Relaxed surfaces of Al7BN8 (Cm)

Miller indices refer to the conventional cell with roughly a = 9.8 Å, b = 6.1 Å, c = 7.2 Å, beta = 132.7°. A slab's termination, or an adsorbate's site, needn't be the most stable one. Unless it was free, the lattice is the bulk crystal's, which may come from another functional.

A (51-2) slab (42 Al, 6 B and 48 N atoms), relaxed in r2SCAN+rVV10 with the first 37 atoms held:
96
Lattice="6.0877 0 0 -1.5231 14.0435 0 0 0 24.4611" pbc="T T F"
N 3.205 0.588 10.092
Al 4.62 9.093 10.1
N 5.977 0.599 10.152
Al 1.518 9.101 10.181
N 1.537 5.53 10.62
N 4.609 5.591 10.822
B 4.595 0.033 10.921
N 0.012 12.184 10.894
N 3.076 12.366 10.931
Al 0.038 14.032 10.893
Al 0.041 6.64 11.008
Al 3.057 6.593 10.965
N 3.075 3.126 11.685
N 0.015 3.162 11.722
Al 1.525 11.614 11.788
Al 4.606 11.596 11.788
Al 1.572 4.151 11.93
N 4.723 9.689 11.922
Al 4.558 4.159 12.011
N 1.407 9.7 11.982
N 4.577 0.588 12.45
N 1.561 0.649 12.653
N 3.052 7.242 12.725
Al 3.078 9.09 12.723
Al 0.009 1.651 12.795
Al 3.081 1.698 12.838
N 0.029 7.424 12.761
B 0.024 9.134 12.751
N 4.592 12.227 13.515
Al 1.558 6.654 13.618
Al 4.566 6.672 13.618
N 1.533 12.263 13.552
N 1.675 4.747 13.752
N 4.447 4.758 13.813
Al -0.012 13.261 13.841
Al 3.09 13.252 13.76
N 0.007 9.69 14.28
N 0.047 1.605 7.133
N 3.045 1.612 7.146
N 1.562 8.16 7.185
N 4.59 8.276 7.398
Al 1.628 9.876 7.378
Al 4.592 2.362 7.46
Al 1.543 2.46 7.485
B 4.591 9.508 7.856
N 3.062 13.027 7.877
Al 0.123 7.35 8.028
N 0.028 13.084 8.006
Al -1.512 14.024 7.997
Al 3.086 0.003 8.057
Al 2.988 7.366 8.057
N 0.2 5.555 8.351
N 2.912 5.583 8.412
N 4.589 10.522 8.793
B 1.539 5.046 9.015
Al 4.608 5.004 8.987
N 1.572 10.617 9.008
N 4.595 3.172 9.107
N 1.544 3.317 9.138
Al 0.043 11.704 9.087
Al 3.058 11.777 9.116
N 0.038 8.097 9.833
Al 0.013 2.489 9.89
Al 3.081 2.485 9.88
N 3.061 8.147 9.904
Al 0.033 4.032 14.412
B 3.045 4.094 14.5
N 3.089 9.708 14.485
N -0.004 2.24 14.625
N 3.063 2.48 14.675
Al 1.534 10.727 14.673
Al 4.6 10.781 14.654
N 1.534 7.293 15.419
N 4.567 7.27 15.401
Al 1.488 1.634 15.532
Al 4.616 1.64 15.561
N 3.206 13.813 15.615
Al -0.013 8.356 15.654
N -0.144 13.809 15.664
Al 3.068 8.343 15.772
Al 4.565 5.622 16.033
B 4.578 13.036 16.016
N 3.033 4.705 16.148
Al 1.529 5.678 16.13
Al 1.541 13.048 16.157
N 0.014 4.749 16.348
N 1.505 11.369 16.42
N 4.568 11.683 16.362
Al 3.046 3.128 17.097
N 1.526 2.3 17.27
N 4.572 2.313 17.29
Al 0.009 3.151 17.284
N -0.075 9.099 17.339
Al 4.539 10.141 17.342
Al 1.498 9.938 17.434
N 3.071 9.091 17.462

A (010) slab (28 Al, 4 B and 32 N atoms), relaxed in r2SCAN+rVV10 with the first 32 atoms held:
64
Lattice="7.1742 0 0 -0.5606 7.169 0 0 0 24.6941" pbc="T T F"
N 6.571 3.061 10.002
Al 5.231 1.692 10.117
Al 5.588 4.713 10.096
Al 1.363 5.277 10.14
N -0.305 6.089 10.103
Al 2.281 1.129 10.161
N 3.562 2.504 10.155
N 2.704 6.646 10.256
N 5.34 0.569 11.65
N 1.194 1.263 11.65
Al 0.36 2.901 11.65
Al 3.306 3.583 11.65
N 1.599 4.26 11.65
N 4.502 5.062 11.65
B 3.688 6.532 11.65
Al 6.536 7.053 11.65
N 2.704 6.646 13.044
Al 2.281 1.129 13.138
N 3.562 2.504 13.145
Al 5.231 1.692 13.183
Al 5.588 4.713 13.204
Al 1.363 5.277 13.159
N -0.305 6.089 13.197
N 6.571 3.061 13.298
N 5.466 0.675 14.692
N 1.195 1.477 14.692
B 0.381 2.947 14.692
Al 3.23 3.469 14.692
N 1.472 4.154 14.692
N 4.501 4.848 14.692
Al 3.667 6.485 14.692
Al -0.561 7.167 14.692
N 3.594 2.48 6.997
N -0.399 6.079 7.008
Al 2.414 1.142 7.21
Al 1.238 5.383 7.228
N 2.496 6.638 7.174
Al 5.272 1.888 7.263
N 6.648 3.045 7.312
Al 5.775 4.637 7.28
Al 3.236 3.463 8.537
Al 6.606 7.147 8.522
N 5.459 0.661 8.582
N 1.181 1.482 8.587
B 0.391 2.923 8.578
N 1.479 4.133 8.592
N 4.503 4.843 8.573
Al 3.64 6.476 8.6
N 6.55 3.059 16.066
Al 5.204 1.704 16.225
Al 5.601 4.702 16.188
N -0.303 6.079 16.198
N 3.53 2.521 16.32
Al 1.339 5.267 16.292
N 2.695 6.63 16.313
Al 2.268 1.1 16.366
B 3.925 6.474 17.297
Al 0.514 2.849 17.532
N 5.279 0.465 17.604
Al 3.228 3.815 17.621
N 4.452 5.123 17.596
Al 6.451 7.142 17.638
N 1.112 1.203 17.809
N 1.524 4.266 17.821

A (31-1) slab (28 Al, 4 B and 32 N atoms), relaxed in r2SCAN+rVV10 with the first 24 atoms held:
64
Lattice="6.0877 0 0 1.5173 9.2836 0 0 0 24.9369" pbc="T T F"
B 1.554 5.023 10.594
Al 4.608 4.974 10.575
N 6.122 8.206 10.733
Al 0.001 0 10.849
N 3.063 8.248 10.762
Al 4.62 9.259 10.771
N 4.582 3.163 10.941
N 1.559 3.348 10.94
Al 3.088 2.762 11.933
Al 6.096 2.78 11.929
N 1.537 5.869 11.983
Al 3.057 6.979 12.112
Al 6.128 7.034 12.145
N 4.609 5.968 12.17
N 3.205 0.919 12.44
N 5.977 0.942 12.497
Al 1.561 0.489 13.343
B 4.595 0.539 13.362
N 3.075 3.722 13.501
N 6.103 3.764 13.53
Al 1.572 4.774 13.54
Al 4.558 4.799 13.617
N 3.052 7.962 13.709
N 6.116 8.147 13.709
N 4.237 0.596 7.238
Al 5.822 0.063 7.845
N 1.554 3.442 7.885
N 4.587 3.68 8.049
N 1.575 7.629 8.135
B 3.369 0.059 8.202
Al 2.995 4.397 8.216
Al 6.188 4.369 8.21
N 4.612 7.914 8.402
Al 6.18 7.221 9.117
Al 3.039 7.301 9.122
Al 4.57 2.228 9.192
N 3.034 1.126 9.317
N 6.131 1.179 9.339
Al 1.551 2.251 9.283
N 6.289 5.422 9.747
N 2.919 5.459 9.758
Al 4.605 7.527 14.59
Al 1.516 7.59 14.723
N 4.565 1.326 14.759
Al 6.064 2.431 14.842
Al 3.113 2.504 14.822
N 1.562 1.466 15.031
N 1.634 5.715 15.213
N 4.68 5.779 15.222
Al 6.163 5.119 16.153
B 2.706 5.26 16.219
N 3.007 3.794 16.323
N 4.491 8.371 16.265
Al 1.522 0.137 16.378
Al 4.35 0.299 16.406
N 1.406 8.565 16.474
N 6.119 3.272 16.606
Al 1.798 2.602 17.115
Al 4.474 6.732 17.085
Al 4.416 3.039 17.271
N 2.877 6.049 17.448
N 3.453 1.532 17.546
Al 1.391 7.02 17.526
N 6.005 6.098 17.721

A (31-2) slab (56 Al, 8 B and 64 N atoms), relaxed in r2SCAN+rVV10 with the first 48 atoms held:
128
Lattice="9.4195 0 0 1.9867 12.0122 0 0 0 25.0464" pbc="T T F"
Al 9.418 -0.001 11.218
Al 9.848 2.955 11.162
Al 10.411 6.005 11.218
Al 10.841 8.961 11.162
N 3.849 3.978 11.321
N 4.842 9.984 11.321
Al 4.643 2.313 11.422
N 7.997 3.297 11.442
Al 5.145 5.278 11.408
Al 5.636 8.319 11.422
N 8.991 9.303 11.442
Al 6.138 11.284 11.408
N 3.266 0.969 11.487
N 4.26 6.975 11.487
N 7.616 0.246 11.614
N 8.61 6.253 11.614
Al 7.371 1.86 12.491
Al 8.364 7.866 12.491
Al 7.868 4.835 12.555
Al 8.861 10.841 12.555
B 2.22 1.146 12.828
N 1.465 2.679 12.754
Al 2.72 4.138 12.775
N 2.046 5.944 12.8
B 3.214 7.152 12.828
N 2.459 8.685 12.754
Al 3.713 10.145 12.775
N 3.04 11.95 12.8
N 5.618 2.144 13.02
N 6.105 5.133 12.969
N 6.611 8.15 13.02
N 7.098 11.139 12.969
Al 4.925 0.681 13.928
Al 5.918 6.687 13.928
Al 5.488 3.731 13.984
Al 6.482 9.737 13.984
N 8.345 1.703 14.087
N 9.338 7.709 14.087
Al 9.139 0.038 14.188
N 3.074 1.023 14.207
Al 9.641 3.004 14.174
Al 10.132 6.044 14.188
N 4.067 7.029 14.207
Al 10.634 9.01 14.174
N 8.756 4.7 14.252
N 9.749 10.706 14.252
N 3.686 3.978 14.38
N 4.68 9.984 14.38
N 0.798 1.19 7.321
N 1.792 7.196 7.321
N 1.423 4.494 7.381
N 2.417 10.5 7.381
Al 1.858 2.702 7.455
N 5.54 3.827 7.459
Al 4.705 5.387 7.546
Al 2.851 8.708 7.455
N 6.533 9.833 7.459
Al 5.698 11.393 7.546
N 5.046 0.547 7.645
N 6.039 6.553 7.645
B 2.119 5.79 7.665
B 3.112 11.796 7.665
Al 6.998 4.882 8.14
Al 7.991 10.888 8.14
Al 5.027 2.275 8.295
Al 6.021 8.282 8.295
Al 8.792 1.568 8.535
Al 9.786 7.574 8.535
N 7.639 0.116 8.599
N 8.633 6.122 8.599
Al 9.542 4.563 8.735
N 3.278 5.618 8.651
Al 10.536 10.57 8.735
N 4.271 11.624 8.651
N 3.144 2.507 8.777
N 8.111 3.338 8.802
N 4.138 8.513 8.777
N 9.105 9.344 8.802
Al 2.902 4.104 9.702
Al 3.895 10.11 9.702
Al 2.341 1.138 9.769
Al 3.334 7.145 9.769
Al 6.603 0.461 10.06
N 5.959 2.238 10.055
B 7.134 3.438 10.117
N 6.465 4.931 10.083
Al 7.597 6.467 10.06
N 6.952 8.244 10.055
B 8.127 9.444 10.117
N 7.458 10.937 10.083
N 0.541 1.419 10.167
N 1.535 7.425 10.167
N 1.167 4.402 10.315
N 2.16 10.408 10.315
Al 2.997 2.54 15.327
Al 3.453 5.592 15.301
Al 3.99 8.546 15.327
Al 4.447 11.598 15.301
N 6.538 3.712 15.529
N 7.531 9.718 15.529
N 6.008 0.383 15.604
Al 7.206 1.957 15.574
B 7.666 4.818 15.601
N 7.002 6.389 15.604
Al 8.2 7.963 15.574
B 8.659 10.824 15.601
N 1.201 2.821 15.83
N 1.672 5.85 15.821
N 2.194 8.828 15.83
N 2.665 11.856 15.821
Al 10.11 4.448 16.427
Al 11.103 10.454 16.427
Al 0.302 1.443 16.607
Al 1.296 7.449 16.607
Al 5.098 3.835 16.721
Al 6.091 9.841 16.721
N 4.083 2.397 16.81
N 5.077 8.403 16.81
Al 4.578 0.716 16.911
N 8.445 4.663 16.923
N 4.374 5.435 16.9
Al 5.571 6.722 16.911
N 9.438 10.669 16.923
N 5.367 11.442 16.9
N 8.088 1.654 17.207
N 9.081 7.66 17.207
Al 7.052 0.259 17.537
Al 8.046 6.265 17.537

A (40-3) slab (35 Al, 5 B and 40 N atoms), relaxed in r2SCAN+rVV10 with the first 29 atoms held:
80
Lattice="6.0842 0 0 -3.0421 11.6295 0 0 0 24.9763" pbc="T T F"
N 3.042 10.719 10.512
Al 0 4.865 10.94
N 1.547 5.883 10.88
N 4.537 5.883 10.88
Al 3.042 4.789 11.054
Al -1.488 11.454 11.383
Al 1.488 11.454 11.383
N 1.648 1.727 11.663
N 4.436 1.727 11.663
N 3.042 8.349 11.787
N 0 8.299 11.944
Al -1.509 7.269 12.113
Al 1.509 7.269 12.113
Al 0 2.242 12.492
B 3.042 2.207 12.53
N 0 4.074 12.64
N 3.042 3.876 12.723
N -1.495 10.67 13.091
N 1.495 10.67 13.091
Al 3.042 9.652 13.151
Al 0 9.576 13.265
Al 1.488 4.612 13.594
Al 4.596 4.612 13.594
N -1.394 6.514 13.875
N 1.394 6.514 13.875
N 3.042 1.506 13.998
N 0 1.457 14.155
Al 1.509 0.427 14.325
Al 4.575 0.427 14.325
N 1.195 4.052 7.432
N 4.889 4.053 7.431
N 3.042 10.312 7.448
B 0 4.929 7.649
N 0 10.226 7.633
Al 3.042 4.411 7.914
Al -1.57 9.466 7.878
Al 1.57 9.466 7.879
Al 0 2.614 7.968
N 3.042 6.196 8.244
N 0 6.219 8.304
Al 3.042 0.226 8.557
N 1.416 1.202 8.585
N 4.669 1.202 8.585
Al 0 0.009 8.732
Al -1.574 6.713 9.135
Al 1.573 6.712 9.135
N -1.686 8.579 9.522
N 1.686 8.579 9.523
N 3.042 3.546 9.672
Al 1.603 2.449 9.948
Al 4.482 2.449 9.949
N 0 3.34 9.861
Al 0 9.154 10.234
B 3.042 9.056 10.313
N 0 10.996 10.421
B 0.071 7.014 14.69
Al 3.008 7.051 14.711
N 3.056 8.873 14.903
N 0.031 8.674 14.995
N 1.489 3.826 15.311
N 4.573 3.843 15.306
Al 3.042 2.798 15.425
Al -0.041 2.737 15.482
Al -1.547 9.415 15.874
Al 1.598 9.45 15.881
N -1.606 11.295 16.123
N 1.705 11.341 16.121
Al 4.603 5.38 16.201
N 0.067 6.304 16.185
B 0.076 0.377 16.55
N 3.028 6.201 16.513
Al 1.476 5.14 16.632
Al 3.104 0.38 16.815
N 0.088 1.696 17.029
N 2.999 2.088 17.154
Al 0.035 7.823 17.239
Al 3.054 7.761 17.535
N -1.502 8.603 17.539
N 1.549 8.648 17.55
Al 1.419 2.754 17.722

A (40-1) slab (35 Al, 5 B and 40 N atoms), relaxed in r2SCAN+rVV10 with the first 30 atoms held:
80
Lattice="6.0842 0 0 -3.0421 11.6089 0 0 0 24.8794" pbc="T T F"
N 3.042 10.316 10.631
N 0 10.251 10.835
Al -1.554 11.391 10.838
Al 1.554 11.391 10.838
Al 0 4.748 11.142
N 0 2.864 11.251
Al 3.042 4.785 11.274
N 3.042 2.952 11.39
N -1.394 8.052 11.786
N 1.394 8.052 11.786
Al 3.042 9.017 11.931
B 0 9.023 11.981
Al 1.533 2.414 12.285
Al 4.552 2.414 12.285
N 1.495 0.576 12.542
N 4.589 0.576 12.542
N 0 5.531 12.846
N 3.042 5.466 13.05
Al -1.488 6.606 13.053
Al 1.488 6.606 13.053
Al 0 11.571 13.357
Al 0 0 13.489
N 0 9.688 13.466
N 3.042 9.776 13.606
N 1.648 3.267 14.001
N 4.436 3.267 14.001
Al 0 4.232 14.146
B 3.042 4.238 14.196
Al -1.533 9.238 14.5
Al 1.533 9.238 14.5
N 0 1.925 7.455
N 1.697 6.029 7.571
N 4.387 6.029 7.571
Al 0 6.749 7.657
B 3.042 6.621 7.91
Al 1.311 0.71 8.027
Al 4.773 0.71 8.027
N -1.509 10.535 8.106
N 1.509 10.535 8.106
N 3.042 3.315 8.338
Al 1.584 4.37 8.477
Al 4.5 4.37 8.477
N 0 3.111 8.551
Al 3.042 9.725 8.764
Al 0 9.799 8.872
N 3.042 7.755 8.992
N 0 7.91 9.072
Al 3.042 2.213 9.744
N 1.392 1.301 9.77
N 4.692 1.301 9.77
B 0 2.176 9.87
Al -1.493 7.237 9.985
Al 1.493 7.237 9.985
N 1.528 5.332 10.292
N 4.556 5.332 10.292
N -1.506 7.357 14.79
N 1.506 7.357 14.79
N 3.042 0.631 15.113
N 0 0.944 15.135
Al 1.598 1.744 15.119
Al 4.486 1.744 15.119
Al 3.042 6.752 15.642
N 3.042 4.849 15.675
Al 0 6.823 15.743
N 0 4.937 15.917
N -1.659 9.946 16.296
N 1.659 9.946 16.296
Al 1.538 4.137 16.404
Al 4.546 4.137 16.404
Al 0 10.929 16.553
B 3.042 10.563 16.843
N 1.547 2.453 16.993
N 4.537 2.453 16.993
Al 0 1.362 17.17
Al -1.57 8.387 17.316
Al 1.57 8.387 17.316
N 3.042 7.405 17.378
N 0 7.609 17.413
Al 3.042 1.527 17.672
N 3.042 11.407 17.922

A (31-1) slab (28 Al, 4 B and 32 N atoms), relaxed in r2SCAN+rVV10 with the first 28 atoms held:
64
Lattice="6.0877 0 0 1.5173 9.2836 0 0 0 24.1478" pbc="T T F"
N 3.063 8.248 9.916
N 6.122 8.206 9.887
Al 4.62 9.259 9.925
Al 0.001 0 10.002
N 4.582 3.163 10.094
N 1.559 3.348 10.094
Al 3.088 2.762 11.087
Al 6.096 2.78 11.083
N 1.537 5.869 11.137
N 4.609 5.968 11.324
Al 3.057 6.979 11.266
Al 6.128 7.034 11.299
N 3.205 0.919 11.594
N 5.977 0.942 11.651
Al 1.561 0.489 12.497
B 4.595 0.539 12.516
N 3.075 3.722 12.655
N 6.103 3.764 12.684
Al 1.572 4.774 12.694
Al 4.558 4.799 12.771
N 3.052 7.962 12.863
N 6.116 8.147 12.863
N 4.577 1.385 13.906
Al 1.558 7.561 13.855
Al 4.566 7.579 13.851
Al 6.097 2.494 14.034
N 1.561 1.484 14.092
Al 3.081 2.549 14.067
Al 5.622 0.056 7.033
N 1.559 3.43 7.025
N 4.586 3.641 7.188
N 1.56 7.644 7.276
Al 6.186 4.347 7.361
Al 2.999 4.383 7.372
B 5 9.27 7.433
N 4.611 7.91 7.515
Al 6.182 7.206 8.274
Al 3.024 7.325 8.269
N 3.072 1.104 8.396
Al 1.555 2.227 8.419
Al 4.586 2.257 8.417
N 6.121 1.183 8.486
N 6.282 5.414 8.887
N 2.916 5.468 8.893
Al 4.594 4.975 9.703
B 1.55 5.042 9.753
N 1.704 5.727 14.374
N 4.437 5.77 14.429
B 3.055 5.744 15.172
Al 6.125 5.3 15.362
N 1.535 8.448 15.429
Al 4.657 0.302 15.515
N 4.58 8.592 15.546
Al 1.469 0.289 15.593
N 6.11 3.538 15.652
N 3.099 3.16 15.869
Al 1.472 2.795 16.483
N 3.051 6.213 16.537
Al 4.693 2.837 16.561
Al 4.593 7.118 16.631
Al 1.522 7.132 16.663
N 6.103 6.272 16.937
N 5.327 1.226 17.027
N 0.811 1.223 17.086

A (31-2) slab (28 Al, 4 B and 32 N atoms), relaxed in r2SCAN+rVV10 with the first 29 atoms held:
64
Lattice="6.0877 0 0 -1.537 9.2932 0 0 0 24.1051" pbc="T T F"
N 0.158 5.495 9.989
N 2.93 5.535 10.034
Al 4.601 6.494 10.01
B 1.547 6.49 10.062
N 4.605 0.379 10.204
N 1.545 0.386 10.255
Al 1.565 9.234 11.162
Al -1.536 9.292 11.218
N 1.535 3.148 11.321
Al 0.041 4.214 11.408
Al 3.048 4.203 11.422
N 1.53 7.352 11.442
N 4.599 3.065 11.487
N 4.602 7.474 11.614
Al 3.05 6.969 12.491
Al 0.034 6.974 12.555
N -0.11 1.049 12.8
N 3.205 1.008 12.754
Al 1.561 2.008 12.775
B 4.595 2.003 12.828
N 0.028 5.186 12.969
N 3.056 5.193 13.02
Al 4.613 4.748 13.928
Al 1.511 4.806 13.984
N 3.045 7.955 14.087
N 4.577 2.866 14.207
Al 1.551 9.021 14.174
Al 4.559 9.01 14.188
N 0.022 7.872 14.252
Al 4.276 6.62 7.049
Al 1.791 6.584 7.131
N 1.392 0.855 7.413
N 4.78 0.856 7.366
Al 3.091 1.598 7.43
N 1.543 4.856 7.351
N 4.587 4.94 7.493
B 0.024 1.461 7.695
Al 0.052 4.464 8.282
Al 3.033 4.494 8.345
N 4.605 7.674 8.545
Al 0.01 8.719 8.633
Al 3.086 8.728 8.585
N 0.02 2.588 8.733
N 1.532 7.586 8.717
N 3.092 2.725 8.875
Al 1.547 2.179 9.723
Al 4.606 2.185 9.79
N 1.567 2.974 14.424
Al 0.004 2.537 15.338
Al 3.104 2.512 15.392
N 4.731 5.752 15.444
Al 3.116 6.752 15.575
N 1.338 5.958 15.662
B -0.156 6.692 15.664
N 0.097 0.754 15.783
N 3.155 0.594 15.952
Al 0.004 9.15 16.415
Al 3.242 9.288 16.618
N 3.068 3.683 16.834
Al 1.474 4.446 16.762
Al 4.624 4.501 16.808
N -0.014 3.512 16.93
N -0.591 7.518 16.921
N 3.893 7.643 17.058

A (10-1) slab (42 Al, 6 B and 48 N atoms), relaxed in r2SCAN+rVV10 with the first 36 atoms held:
96
Lattice="7.1909 0 0 0 12.1684 0 0 0 24.6485" pbc="T T F"
Al 6.244 1.554 10.536
Al 6.244 4.531 10.536
Al 6.244 7.638 10.536
Al 6.244 10.615 10.536
N 0.776 1.648 11.388
N 0.776 4.436 11.388
N 0.776 7.732 11.388
N 0.776 10.521 11.388
Al 3.985 0 11.665
Al 3.877 3.042 11.75
Al 3.985 6.084 11.665
Al 3.877 9.126 11.75
N 4.972 1.547 11.921
N 4.972 4.537 11.921
N 4.972 7.631 11.921
N 4.972 10.621 11.921
Al 1.011 0 12.336
Al 1.011 6.084 12.336
B 0.967 3.042 12.36
B 0.967 9.126 12.36
N 2.709 0 13.04
N 2.709 6.084 13.04
N 2.496 3.042 13.057
N 2.496 9.126 13.057
Al 5.912 1.509 13.521
N 7.039 3.042 13.542
Al 5.912 4.575 13.521
Al 5.912 7.594 13.521
N 7.039 9.126 13.542
Al 5.912 10.659 13.521
N 6.944 0 13.676
N 6.944 6.084 13.676
Al 2.928 1.488 14.112
Al 2.928 4.596 14.112
Al 2.928 7.573 14.112
Al 2.928 10.68 14.112
N 4.39 1.247 7.951
N 4.389 4.838 7.952
N 4.39 7.332 7.951
N 4.389 10.922 7.952
Al 2.953 0.002 8.07
Al 2.953 6.086 8.07
N 1.316 1.429 8.213
N 1.315 4.654 8.214
N 1.316 7.513 8.213
N 1.315 10.739 8.214
Al 0.237 0 8.295
Al 0.463 3.042 8.266
Al 0.237 6.084 8.295
Al 0.463 9.126 8.266
B 5.012 0 8.39
B 5.012 6.085 8.39
Al 4.449 3.043 8.585
Al 4.449 9.127 8.585
N 6.189 3.041 9.396
N 6.189 9.126 9.396
N 6.092 0.001 9.505
N 6.092 6.085 9.505
Al 2.056 1.575 10.033
N 3.147 3.041 10.037
Al 2.058 4.509 10.032
Al 2.056 7.659 10.033
N 3.147 9.125 10.037
Al 2.058 10.594 10.032
N 2.929 0.001 10.11
N 2.929 6.085 10.11
N 4.555 4.385 14.872
N 4.555 10.469 14.872
N 4.661 1.419 14.971
N 4.661 7.503 14.971
Al 0.614 0.102 15.373
Al 0.679 3.154 15.425
Al 0.614 6.186 15.373
Al 0.679 9.239 15.425
N 1.724 4.703 15.522
N 1.724 10.787 15.522
N 1.752 1.58 15.601
N 1.752 7.664 15.601
Al 5.042 2.97 15.958
Al 5.042 9.055 15.958
B 5.072 0.537 16.105
B 5.072 6.621 16.105
N 6.408 0.332 16.51
N 6.408 6.416 16.51
Al 3.169 4.618 16.605
Al 3.169 10.703 16.605
N 6.606 3.438 16.713
N 6.606 9.522 16.713
Al 2.995 1.565 16.974
Al 2.995 7.649 16.974
N 4.057 0.035 17.15
N 4.057 6.119 17.15
N 3.76 3.115 17.346
Al 5.831 4.931 17.298
N 3.76 9.199 17.346
Al 5.831 11.015 17.298
